Relaxed surfaces of AlSnCuS4 (P4122)

Miller indices refer to the conventional cell with roughly a = 7.2 Å, c = 10.2 Å. A slab's termination, or an adsorbate's site, needn't be the most stable one. Unless it was free, the lattice is the bulk crystal's, which may come from another functional.

A (001) slab (16 Al, 16 Cu, 64 S and 16 Sn atoms), relaxed in r2SCAN+rVV10 with the first 58 atoms held:
112
Lattice="7.1884 0 0 0 14.3768 0 0 0 34.5999" pbc="T T F"
Cu 5.382 5.382 12.22
Cu 5.382 12.57 12.22
S 1.71 0.024 13.373
S 1.71 7.212 13.373
Al 0 1.717 13.49
Sn 3.594 1.71 13.49
S 1.715 3.472 13.509
S 5.473 3.472 13.471
Al 0 8.906 13.49
Sn 3.594 8.898 13.49
S 1.715 10.661 13.509
S 5.473 10.661 13.471
S 5.478 0.024 13.606
S 5.478 7.212 13.606
Cu 1.807 5.382 14.76
Cu 1.807 12.57 14.76
S 7.165 1.71 15.913
S 7.165 8.898 15.913
Al 5.471 0 16.03
S 3.716 1.715 16.049
Sn 5.479 3.594 16.03
S 3.716 5.473 16.011
Al 5.471 7.188 16.03
S 3.716 8.904 16.049
Sn 5.479 10.783 16.03
S 3.716 12.662 16.011
S 7.165 5.478 16.146
S 7.165 12.667 16.146
Cu 1.807 1.807 17.3
Cu 1.807 8.995 17.3
S 5.478 7.165 18.453
S 5.478 14.353 18.453
S 1.715 3.716 18.551
S 5.473 3.716 18.589
Al 0 5.471 18.57
Sn 3.594 5.479 18.57
S 1.715 10.905 18.551
S 5.473 10.905 18.589
Al 0 12.66 18.57
Sn 3.594 12.667 18.57
S 1.71 7.165 18.686
S 1.71 14.353 18.686
Cu 5.382 1.807 19.84
Cu 5.382 8.995 19.84
S 0.024 5.478 20.993
S 0.024 12.667 20.993
Al 1.717 0 21.11
S 3.472 1.715 21.091
Sn 1.71 3.594 21.11
S 3.472 5.473 21.129
Al 1.717 7.188 21.11
S 3.472 8.904 21.091
Sn 1.71 10.783 21.11
S 3.472 12.662 21.129
S 0.024 1.71 21.226
S 0.024 8.898 21.226
Cu 5.382 5.382 22.38
Cu 5.382 12.57 22.38
Cu 1.614 9.025 8.032
S 5.53 -0.001 8.129
S 5.49 7.073 8.149
S 5.523 3.68 8.195
S 5.474 10.988 8.215
S 1.685 11.098 8.282
S 1.73 3.784 8.361
S 1.7 6.977 8.455
S 1.734 14.283 8.51
Sn 3.768 5.354 8.578
Al 7.058 5.378 8.645
Sn 3.763 12.747 8.582
Al 7.059 12.711 8.646
Cu 5.395 9.019 9.521
Cu 5.414 1.823 9.596
Al 1.732 0.016 10.91
S 3.513 1.71 10.911
Sn 1.723 3.549 10.912
S 0.04 5.465 10.944
Al 1.719 7.187 10.935
S 3.484 8.901 10.875
Sn 1.713 10.768 10.932
S 0.035 12.667 10.948
S 0.018 1.701 11.044
S 3.469 5.469 11.039
S 0.01 8.895 11.014
S 3.472 12.655 11.047
S 5.459 10.654 23.548
S 1.707 0.015 23.581
S 5.474 3.474 23.568
S 1.699 7.199 23.56
S 5.464 7.232 23.646
S 5.478 0.032 23.664
Al 0.01 1.724 23.658
Sn 3.575 1.715 23.657
S 1.715 3.494 23.718
Al 0.007 8.916 23.697
Sn 3.549 8.908 23.701
S 1.707 10.695 23.691
Cu 1.826 5.409 25.037
Cu 1.827 12.587 25.045
Sn 5.445 3.872 26.02
Al 5.461 7.178 25.952
Sn 5.466 10.843 26.021
Al 5.442 14.124 25.953
S 6.968 1.713 26.121
S 7.12 8.915 26.1
S 3.902 1.701 26.297
S 3.78 8.905 26.254
S 3.728 5.555 26.395
S 3.743 12.633 26.396
S 7.135 5.557 26.461
S 7.128 12.651 26.464
Cu 1.827 1.697 26.568

A (110) slab (12 Al, 12 Cu, 48 S and 12 Sn atoms), relaxed in r2SCAN+rVV10:
84
Lattice="10.1599 0 0 0 10.1659 0 0 0 29.5289" pbc="T T F"
Cu 1.239 7.61 8.042
S 0.03 1.419 8.18
S 2.347 3.893 8.16
S 5.217 6.369 8.157
S 7.691 8.687 8.182
S 7.771 3.946 8.348
S 9.929 6.133 8.275
S 5.031 1.206 8.519
S 2.682 9.048 8.496
Sn 2.462 1.498 8.649
Al 0.027 3.706 8.604
Al 7.5 6.362 8.605
Sn 5.294 8.8 8.648
Cu 3.796 5.125 9.549
Cu 8.934 10.149 9.553
Sn 7.578 3.716 10.831
S 5.025 3.688 10.933
S 0.007 3.829 10.929
S 7.595 6.317 10.93
Sn 10.155 6.401 10.899
S 2.561 6.492 10.938
Al 5.082 1.227 10.956
S 7.514 1.197 10.977
S 0.118 8.935 10.987
Al 2.544 8.946 10.993
S 2.648 1.192 11.084
S 4.968 8.972 11.083
Cu 1.275 2.547 12.31
Cu 6.346 7.622 12.306
S 5.198 1.233 13.391
Al 7.619 1.216 13.407
S 7.628 3.66 13.438
S 2.421 8.936 13.409
Al 0.002 8.952 13.425
S 10.035 1.182 13.462
Sn 5.078 3.75 13.533
Sn 2.542 6.411 13.546
S 10.145 6.499 13.472
S 7.747 8.981 13.458
S 2.525 3.846 13.661
S 5.093 6.319 13.653
Cu 3.804 0.019 14.776
Cu 8.884 5.064 14.753
S 7.605 1.237 15.868
S 0.013 8.93 15.876
Sn 10.158 1.333 15.996
Sn 7.622 8.838 15.983
S 2.548 1.423 16.091
S 0.118 3.85 16.138
Al 2.539 3.867 16.122
S 4.955 3.901 16.067
S 2.667 6.267 16.071
Al 5.082 6.297 16.104
S 7.501 6.313 16.12
S 5.065 8.75 16.057
Cu 6.355 2.536 17.219
Cu 1.266 7.627 17.223
S 7.728 3.891 18.445
S 10.048 6.277 18.446
S 5.198 6.314 18.542
Al 7.624 6.303 18.536
S 5.087 1.254 18.6
S 10.105 1.395 18.596
Al 0.002 3.856 18.573
S 2.434 3.886 18.552
Sn 5.075 8.848 18.63
S 7.641 8.757 18.591
S 2.515 8.932 18.599
Sn 2.498 1.367 18.698
Cu 3.854 5.1 19.976
Cu 8.876 10.124 19.98
Al 5.107 1.377 20.925
Sn 7.542 3.585 20.88
Sn 0.214 6.449 20.881
Al 2.42 8.887 20.924
S 10.111 3.877 21.01
S 7.762 6.201 21.033
S 2.691 1.137 21.181
S 5.11 3.664 21.349
S 2.611 6.562 21.346
S 4.849 9.116 21.254
S 7.427 1.189 21.369
S 0.137 8.88 21.372
Cu 6.319 7.639 21.487

A (001) slab (8 Al, 8 Cu, 32 S and 8 Sn atoms), relaxed in r2SCAN+rVV10 with the first 28 atoms held:
56
Lattice="7.1884 0 0 0 7.1884 0 0 0 33.4464" pbc="T T F"
S 1.71 0.024 12.22
Al 0 1.717 12.336
Sn 3.594 1.71 12.336
S 5.473 3.472 12.318
S 1.715 3.472 12.355
S 5.478 0.024 12.453
Cu 1.807 5.382 13.606
S 7.165 1.71 14.76
Al 5.471 0 14.876
S 3.716 1.715 14.895
Sn 5.479 3.594 14.876
S 3.716 5.473 14.858
S 7.165 5.478 14.993
Cu 1.807 1.807 16.146
S 5.478 7.165 17.3
S 1.715 3.716 17.398
S 5.473 3.716 17.435
Al 0 5.471 17.416
Sn 3.594 5.479 17.416
S 1.71 7.165 17.533
Cu 5.382 1.807 18.686
S 0.024 5.478 19.84
S 3.472 1.715 19.938
Al 1.717 0 19.956
Sn 1.71 3.594 19.956
S 3.472 5.473 19.975
S 0.024 1.71 20.073
Cu 5.382 5.382 21.226
S 5.501 7.115 7.038
S 5.487 3.788 7.074
S 1.708 3.788 7.212
S 1.721 7.108 7.363
Sn 3.681 5.471 7.454
Al 7.127 5.466 7.522
Cu 5.404 1.852 8.352
Al 1.72 0.001 9.742
Sn 1.712 3.557 9.731
S 3.502 1.71 9.761
S 0.032 5.464 9.833
S 0.006 1.702 9.89
S 3.459 5.458 9.926
Cu 5.366 5.376 11.131
S 1.704 0.026 22.413
S 5.471 0.036 22.507
Al 0.004 1.733 22.492
Sn 3.577 1.732 22.492
S 5.477 3.485 22.454
S 1.711 3.499 22.578
Cu 1.807 5.445 23.885
Al 5.435 7.01 24.8
Sn 5.444 3.807 24.945
S 6.991 1.669 24.969
S 3.89 1.64 25.171
S 3.694 5.526 25.263
S 7.149 5.546 25.341
Cu 1.829 1.407 25.424

A (211) slab (16 Al, 16 Cu, 64 S and 16 Sn atoms), relaxed in r2SCAN+rVV10 with the first 43 atoms held:
112
Lattice="12.4458 0 0 -4.1421 13.7628 0 0 0 26.5481" pbc="T T F"
S 10.456 2.224 11.502
S 9.366 5.634 11.473
S 4.256 2.105 11.569
S 2.131 9.21 11.63
S 8.217 9.192 11.647
S 1.186 12.529 11.636
S 7.308 12.383 11.67
S 3.049 5.648 11.751
Cu 2.067 1.564 12.013
Cu 0.007 8.449 11.989
Al 6.22 0.898 12.316
Sn -0.987 4.442 12.347
Sn 5.134 4.32 12.422
Al -3.155 11.207 12.418
Al 3.16 11.318 12.35
Sn 4.149 7.867 12.459
Cu 10.374 0.326 12.771
Cu 8.292 7.184 12.763
S 7.226 3 13.087
S 5.143 10.117 13.058
S -2.157 13.333 13.127
S 4.043 13.447 13.051
S 1.098 3.241 13.225
S -1.181 10.02 13.173
S 0.081 6.542 13.27
S 6.168 6.519 13.278
Sn 0.002 12.155 13.842
Al 2.073 5.361 13.985
S 5.214 0.63 14.538
S 8.408 10.863 14.634
S 2.162 10.983 14.567
S 4.066 4.188 14.712
S 10.425 4.205 14.695
S 3.156 7.379 14.735
S 9.48 7.525 14.701
S 11.343 0.644 14.816
Cu 8.301 3.445 15.054
Cu 6.219 10.323 15.078
Al -0.992 6.314 15.415
Al -2.073 9.657 15.381
Sn 3.164 13.2 15.412
Al 5.139 6.202 15.483
Sn -3.16 13.079 15.487
S 0.38 2.503 7.033
Sn 0.113 8.529 7.546
Al 2.169 2.02 8.229
S 3.995 0.593 8.297
S 8.61 7.145 8.34
S 2.269 7.325 8.256
S 1.164 10.764 8.267
S 10.499 0.458 8.412
S 9.576 3.841 8.489
S 3.403 3.869 8.493
S 7.255 10.633 8.628
Al 11.566 2.568 8.942
Sn 2.952 9.432 9.307
Al 4.887 2.4 9.377
Al 10.324 5.899 9.414
Sn 9.245 9.268 9.431
Sn 8.15 12.908 9.43
Cu 6.724 6.676 9.466
Cu 4.541 13.602 9.457
Cu -0.015 12.362 9.576
Cu 2.139 5.464 9.661
S -0.061 4.746 9.925
S -1.009 8.037 9.931
S 7.062 1.275 10.026
S 6.23 4.572 10.046
S -2.129 11.565 10.038
S 0.951 1.35 10.088
S 5.254 8.262 10.126
S 4.244 11.504 10.173
Sn 8.356 3.347 10.683
Al 6.224 10.346 10.852
Sn -0.017 2.839 15.518
Cu 4.341 2.232 15.934
Cu 2.173 9.113 15.918
S 7.144 5.036 16.15
S 0.988 5.12 16.109
S 6.166 8.322 16.127
S -0.101 8.453 16.139
S 2.094 1.537 16.242
S -1.059 11.797 16.183
S 5.268 11.999 16.231
S 8.438 1.541 16.263
Sn 8.33 7.126 16.958
Al 10.372 0.354 17.122
S 10.478 5.959 17.649
S 9.378 9.368 17.627
S 4.265 5.824 17.741
S 8.19 12.942 17.791
S 2.089 13.009 17.805
S 11.526 2.306 17.86
Cu -0.175 12.952 17.949
S 5.297 2.513 17.987
Cu 2.179 5.063 18.015
S 2.98 9.378 18.045
Al 7.346 1.477 18.307
Al 6.397 4.513 18.275
Al 1.295 1.218 18.401
Cu 10.045 3.905 18.416
Sn 5.178 8.153 18.384
Cu 7.842 10.811 18.364
Sn 4.201 11.578 18.426
Sn -0.877 8.19 18.57
S 9.144 0.059 19.208
S 7.093 6.696 19.211
S 2.223 3.18 19.415
S 8.097 3.39 19.358
S 6.047 10.234 19.51
S -1.45 13.695 19.538
S 0.786 4.61 19.687

A (211) slab (16 Al, 16 Cu, 64 S and 16 Sn atoms), relaxed in r2SCAN+rVV10 with the first 43 atoms held:
112
Lattice="12.4458 0 0 -4.1421 13.7628 0 0 0 26.5481" pbc="T T F"
S 10.456 2.224 11.502
S 9.366 5.634 11.473
S 4.256 2.105 11.569
S 2.131 9.21 11.63
S 8.217 9.192 11.647
S 1.186 12.529 11.636
S 7.308 12.383 11.67
S 3.049 5.648 11.751
Cu 2.067 1.564 12.013
Cu 0.007 8.449 11.989
Al 6.22 0.898 12.316
Sn -0.987 4.442 12.347
Sn 5.134 4.32 12.422
Al -3.155 11.207 12.418
Al 3.16 11.318 12.35
Sn 4.149 7.867 12.459
Cu 10.374 0.326 12.771
Cu 8.292 7.184 12.763
S 7.226 3 13.087
S 5.143 10.117 13.058
S -2.157 13.333 13.127
S 4.043 13.447 13.051
S 1.098 3.241 13.225
S -1.181 10.02 13.173
S 0.081 6.542 13.27
S 6.168 6.519 13.278
Sn 0.002 12.155 13.842
Al 2.073 5.361 13.985
S 5.214 0.63 14.538
S 8.408 10.863 14.634
S 2.162 10.983 14.567
S 4.066 4.188 14.712
S 10.425 4.205 14.695
S 3.156 7.379 14.735
S 9.48 7.525 14.701
S 11.343 0.644 14.816
Cu 8.301 3.445 15.054
Cu 6.219 10.323 15.078
Al -0.992 6.314 15.415
Al -2.073 9.657 15.381
Sn 3.164 13.2 15.412
Al 5.139 6.202 15.483
Sn -3.16 13.079 15.487
S 0.375 2.496 7.034
Sn 0.112 8.526 7.545
Al 2.167 2.015 8.231
S 3.992 0.591 8.299
S 8.609 7.144 8.34
S 2.27 7.323 8.254
S 1.164 10.761 8.268
S 10.498 0.458 8.411
S 9.575 3.84 8.49
S 3.398 3.866 8.49
S 7.256 10.633 8.628
Al 11.564 2.569 8.949
Sn 2.952 9.429 9.308
Al 4.885 2.399 9.378
Al 10.323 5.899 9.413
Sn 9.245 9.267 9.431
Sn 8.149 12.906 9.431
Cu 6.723 6.675 9.465
Cu 4.538 13.601 9.454
Cu -0.014 12.358 9.575
Cu 2.139 5.462 9.66
S -0.062 4.746 9.924
S -1.009 8.036 9.93
S 7.061 1.275 10.024
S 6.228 4.571 10.045
S -2.128 11.564 10.037
S 0.95 1.347 10.089
S 5.254 8.262 10.125
S 4.245 11.502 10.171
Sn 8.354 3.348 10.685
Al 6.224 10.345 10.853
Sn -0.016 2.839 15.521
Cu 4.338 2.23 15.945
Cu 2.171 9.114 15.916
S 7.143 5.038 16.149
S 0.99 5.117 16.103
S 6.165 8.322 16.127
S -0.1 8.453 16.136
S -1.057 11.791 16.173
S 5.268 11.998 16.23
S 2.092 1.543 16.255
S 8.439 1.54 16.26
Sn 8.328 7.13 16.959
Al 10.371 0.35 17.121
S 10.479 5.968 17.648
S 9.378 9.37 17.626
S 4.256 5.827 17.744
S 8.192 12.943 17.794
S 2.09 13.008 17.799
S 11.521 2.3 17.857
Cu -0.169 12.935 17.93
S 5.303 2.517 17.997
Cu 2.168 5.081 18.022
S 2.975 9.379 18.043
Al 7.351 1.483 18.306
Al 6.405 4.513 18.277
Al 1.304 1.232 18.423
Cu 10.074 3.916 18.431
Sn 5.172 8.149 18.384
Cu 7.839 10.813 18.36
Sn 4.198 11.575 18.425
Sn -0.87 8.195 18.57
S 9.142 0.057 19.206
S 7.094 6.694 19.21
S 8.115 3.394 19.352
S 2.148 3.206 19.475
S 6.046 10.231 19.506
S -1.43 13.682 19.519
S 0.713 4.666 19.638

A (111) slab (12 Al, 12 Cu, 48 S and 12 Sn atoms), relaxed in r2SCAN+rVV10 with the first 34 atoms held:
84
Lattice="10.1659 0 0 5.083 11.3605 0 0 0 28.1102" pbc="T T F"
S 3.841 2.883 11.686
S 6.309 8.446 11.701
S 8.94 2.696 11.841
Sn 6.416 2.862 11.768
S 11.408 8.434 11.944
Sn 8.833 8.487 11.879
Cu 2.555 1.13 12.391
S 6.325 5.188 12.839
Sn 3.75 5.134 12.904
S 14.023 10.926 12.942
Sn 11.499 10.759 13.015
S 11.392 5.175 13.082
S 8.924 10.739 13.097
Cu 5.083 9.076 13.54
Al 8.952 1.723 14.046
S 6.498 1.727 14.079
S 1.192 1.822 14.108
S 3.668 7.382 14.13
Al 11.38 7.353 14.147
S 8.974 7.462 14.188
Cu 7.611 5.674 14.664
S 8.974 3.885 15.14
S 3.668 3.965 15.199
Al 11.38 3.994 15.182
S 11.358 9.525 15.221
S 6.498 9.62 15.25
Al 8.952 9.624 15.283
Cu 5.083 2.271 15.789
S 8.924 0.608 16.232
S 11.392 6.172 16.247
Sn 1.333 0.588 16.314
S 3.857 0.421 16.387
Sn 3.75 6.213 16.424
S 6.325 6.159 16.49
S 8.947 5.235 7.058
Sn 11.511 5.272 7.111
S 6.383 10.692 7.418
S 3.783 1.987 8.223
S 11.331 7.576 8.197
Cu 8.16 3.661 8.415
S 8.964 1.626 8.489
Sn 8.896 7.243 8.522
S 6.396 7.423 8.489
Sn 1.323 1.483 8.556
Cu 4.639 0.312 9.434
S 11.587 4.004 9.426
S 6.247 4.109 9.537
Al 6.251 9.611 9.473
Al 3.772 3.834 9.614
S 8.739 9.657 9.592
S 14.077 9.72 9.652
Cu 12.669 8.02 10.026
S 3.867 6.125 10.492
Al 8.967 0.507 10.613
Al 6.278 6.31 10.586
S 6.459 0.554 10.694
S 1.19 0.401 10.752
S 8.763 6.178 10.755
Cu 10.244 4.467 11.212
Cu 12.614 10.321 16.999
S 11.415 2.894 17.388
Sn 8.811 2.839 17.471
S 6.273 2.955 17.571
S 3.822 8.505 17.632
Sn 6.435 8.468 17.573
S 8.952 8.704 17.562
Cu 9.828 6.683 17.716
Al 9.154 10.969 18.524
S 6.512 10.792 18.636
S 3.874 4.945 18.69
Cu 3.001 2.887 18.755
Al 6.353 5.062 18.841
S 8.76 5.064 18.752
S 11.388 10.818 18.855
Al 6.203 1.682 19.522
S 8.704 1.618 19.735
S 6.293 7.231 19.801
Al 4.096 7.924 19.892
Cu 14.845 10.985 19.904
S 3.946 1.341 19.994
S 2.828 6.048 20.084
S 6.298 3.732 20.814
Sn 8.815 3.842 21.117
S 13.988 9.558 21.28
